Relaxed surfaces of Cu3AsSe4 (I-42m)

Miller indices refer to the conventional cell with roughly a = 5.6 Å, c = 11.1 Å. A slab's termination, or an adsorbate's site, needn't be the most stable one. Unless it was free, the lattice is the bulk crystal's, which may come from another functional.

A (102) slab (5 As, 15 Cu and 20 Se atoms), relaxed in r2SCAN:
40
Lattice="5.5672 0 0 0 15.6807 0 0 0 22.073" pbc="T T F"
Se 4.362 13.745 6.942
As 0.206 3.846 7.045
Se 4.161 2.07 7.073
Se 4.213 5.675 7.064
Se 4.088 9.688 7.136
Cu 5.204 0.074 7.634
Cu 5.176 7.68 7.701
Cu 5.142 11.729 7.68
Cu 3.043 13.721 8.868
Cu 2.891 5.702 9.03
Se 1.475 11.844 9.016
Se 1.523 15.624 9.016
Cu 2.849 1.973 9.068
Se 1.454 7.632 9.087
As 2.773 9.717 9.092
Se 1.382 3.862 9.21
Cu 0.027 11.723 10.911
Se 4.251 5.779 11.005
Cu 0.044 7.775 11.036
Se 4.167 13.633 11.003
As 0.087 15.615 11.036
Se 4.167 1.916 11.07
Se 4.251 9.77 11.068
Cu 0.027 3.827 11.162
Se 1.382 11.687 12.863
As 2.773 5.832 12.981
Se 1.454 7.917 12.986
Cu 2.891 9.847 13.043
Cu 2.849 13.576 13.005
Se 1.475 3.705 13.057
Se 1.523 15.605 13.057
Cu 3.043 1.829 13.205
Cu 5.142 3.82 14.393
Cu 5.176 7.869 14.372
Cu 5.204 15.475 14.439
Se 4.088 5.862 14.937
Se 4.213 9.874 15.009
As 0.206 11.703 15.028
Se 4.161 13.479 15
Se 4.362 1.804 15.131
